Relaxed surfaces of Ca2CrFeO5 (Pmc21)

Miller indices refer to the conventional cell with roughly a = 7.4 Å, b = 5.6 Å, c = 5.4 Å. A slab's termination, or an adsorbate's site, needn't be the most stable one. Unless it was free, the lattice is the bulk crystal's, which may come from another functional.

A (010) slab (8 Ca, 4 Cr, 4 Fe and 20 O atoms), relaxed in r2SCAN:
36
Lattice="5.3807 0 0 0 7.4071 0 0 0 25.8661" pbc="T T F"
O 1.616 0 7.752
O 5.106 1.962 8.603
O 5.106 5.445 8.603
Cr 0.093 0 8.79
Ca 2.72 1.603 8.755
Ca 2.72 5.804 8.755
Fe 0.148 3.704 9.122
O 2.046 3.704 9.379
O 3.77 0 10.001
O 1.028 0 10.394
O 4.763 3.704 10.906
Fe 2.879 3.704 11.108
Cr 2.577 0 11.548
Ca 5.332 1.596 11.702
O 2.474 2.023 11.75
O 2.474 5.384 11.75
Ca 5.332 5.811 11.702
O 4.041 0 12.789
O 1.35 0 13.077
O 5.164 2.023 14.116
O 5.164 5.384 14.116
Ca 2.642 1.595 14.166
Ca 2.642 5.812 14.166
Cr 5.267 0 14.318
Fe 0.188 3.704 14.758
O 2.072 3.704 14.959
O 3.719 0 15.472
O 1.08 0 15.865
O 4.736 3.704 16.488
Fe 2.838 3.704 16.744
Cr 2.784 0 17.076
Ca 0.03 1.603 17.111
Ca 0.03 5.804 17.111
O 2.416 1.962 17.262
O 2.416 5.445 17.262
O 4.307 0 18.114

A (010) slab with H added as an adsorbate (8 Ca, 4 Cr, 4 Fe, 1 H and 20 O atoms, net moment 0.3 μB), relaxed in r2SCAN with the first 26 atoms held:
37
Lattice="5.3807 0 0 0 7.4071 0 0 0 25.8661" pbc="T T F"
O 1.616 0 6.502
O 5.106 1.962 7.353
O 5.106 5.445 7.353
Cr 0.093 0 7.54
Ca 2.72 1.603 7.505
Ca 2.72 5.804 7.505
Fe 0.148 3.704 7.872
O 2.046 3.704 8.129
O 3.77 0 8.751
O 1.028 0 9.144
O 4.763 3.704 9.656
Fe 2.879 3.704 9.858
Cr 2.577 0 10.298
Ca 5.332 1.596 10.452
O 2.474 2.023 10.5
O 2.474 5.384 10.5
Ca 5.332 5.811 10.452
O 4.041 0 11.539
O 1.35 0 11.827
Ca 2.642 1.595 12.916
O 5.164 2.023 12.866
O 5.164 5.384 12.866
Ca 2.642 5.812 12.916
Cr 5.267 0 13.068
Fe 0.188 3.704 13.508
O 2.072 3.704 13.709
O 3.825 0 14.367
O 1.124 0 14.589
O 4.683 3.704 15.286
Fe 2.73 3.704 15.546
Ca 5.338 1.639 15.711
Ca 5.338 5.768 15.711
Cr 2.624 0 15.8
O 2.301 1.918 16.087
O 2.301 5.49 16.087
O 4.326 0 17.016
H 4.11 0 17.949

A (010) slab with H added as an adsorbate (8 Ca, 4 Cr, 4 Fe, 1 H and 20 O atoms, net moment 1 μB), relaxed in r2SCAN with the first 26 atoms held:
37
Lattice="5.3807 0 0 0 7.4071 0 0 0 25.8661" pbc="T T F"
O 1.616 0 6.502
O 5.106 1.962 7.353
O 5.106 5.445 7.353
Cr 0.093 0 7.54
Ca 2.72 1.603 7.505
Ca 2.72 5.804 7.505
Fe 0.148 3.704 7.872
O 2.046 3.704 8.129
O 3.77 0 8.751
O 1.028 0 9.144
O 4.763 3.704 9.656
Fe 2.879 3.704 9.858
Cr 2.577 0 10.298
Ca 5.332 1.596 10.452
O 2.474 2.023 10.5
O 2.474 5.384 10.5
Ca 5.332 5.811 10.452
O 4.041 0 11.539
O 1.35 0 11.827
Ca 2.642 1.595 12.916
O 5.164 2.023 12.866
O 5.164 5.384 12.866
Ca 2.642 5.812 12.916
Cr 5.267 0 13.068
Fe 0.188 3.704 13.508
O 2.072 3.704 13.709
O 3.71 0 14.252
O 1.08 7.401 14.599
O 4.846 3.704 15.284
Fe 2.931 3.703 15.436
Ca 0.113 1.583 15.916
O 2.511 1.978 15.901
O 2.512 5.426 15.913
Ca 0.117 5.82 15.929
Cr 2.742 7.405 15.886
O 4.142 0 16.883
H 1.473 0.002 17.002

A (010) slab (8 Ca, 4 Cr, 4 Fe and 20 O atoms), relaxed in HSE06+D4 with the first 26 atoms held:
36
Lattice="5.3807 0 0 0 7.4071 0 0 0 25.8661" pbc="T T F"
O 1.616 0 6.502
O 5.106 1.962 7.353
O 5.106 5.445 7.353
Cr 0.093 0 7.54
Ca 2.72 1.603 7.505
Ca 2.72 5.804 7.505
Fe 0.148 3.704 7.872
O 2.046 3.704 8.129
O 3.77 0 8.751
O 1.028 0 9.144
O 4.763 3.704 9.656
Fe 2.879 3.704 9.858
Cr 2.577 0 10.298
Ca 5.332 1.596 10.452
O 2.474 2.023 10.5
O 2.474 5.384 10.5
Ca 5.332 5.811 10.452
O 4.041 0 11.539
O 1.35 0 11.827
Ca 2.642 1.595 12.916
O 5.164 2.023 12.866
O 5.164 5.384 12.866
Ca 2.642 5.812 12.916
Cr 5.267 0 13.068
Fe 0.188 3.704 13.508
O 2.072 3.704 13.709
O 3.706 0 14.201
O 1.068 0 14.63
O 4.743 3.704 15.239
Fe 2.838 3.704 15.486
Cr 2.779 0 15.807
Ca 0.033 1.602 15.877
Ca 0.033 5.806 15.877
O 2.403 1.98 16.008
O 2.403 5.428 16.008
O 4.305 0 16.847

A (010) slab with H added as an adsorbate (8 Ca, 4 Cr, 4 Fe, 1 H and 20 O atoms, net moment 1 μB), relaxed in HSE06+D4 with the first 26 atoms held:
37
Lattice="5.3807 0 0 0 7.4071 0 0 0 25.8661" pbc="T T F"
O 1.616 0 6.502
O 5.106 1.962 7.353
O 5.106 5.445 7.353
Cr 0.093 0 7.54
Ca 2.72 1.603 7.505
Ca 2.72 5.804 7.505
Fe 0.148 3.704 7.872
O 2.046 3.704 8.129
O 3.77 0 8.751
O 1.028 0 9.144
O 4.763 3.704 9.656
Fe 2.879 3.704 9.858
Cr 2.577 0 10.298
Ca 5.332 1.596 10.452
O 2.474 2.023 10.5
O 2.474 5.384 10.5
Ca 5.332 5.811 10.452
O 4.041 0 11.539
O 1.35 0 11.827
Ca 2.642 1.595 12.916
O 5.164 2.023 12.866
O 5.164 5.384 12.866
Ca 2.642 5.812 12.916
Cr 5.267 0 13.068
Fe 0.188 3.704 13.508
O 2.072 3.704 13.709
O 3.815 0 14.341
O 1.124 0 14.578
O 4.787 3.704 15.252
Ca 5.372 1.645 15.721
Fe 2.703 3.704 15.681
Ca 5.372 5.762 15.721
Cr 2.647 0 15.78
O 2.295 1.865 16.124
O 2.295 5.543 16.124
O 4.343 0 16.985
H 4.101 0 17.91
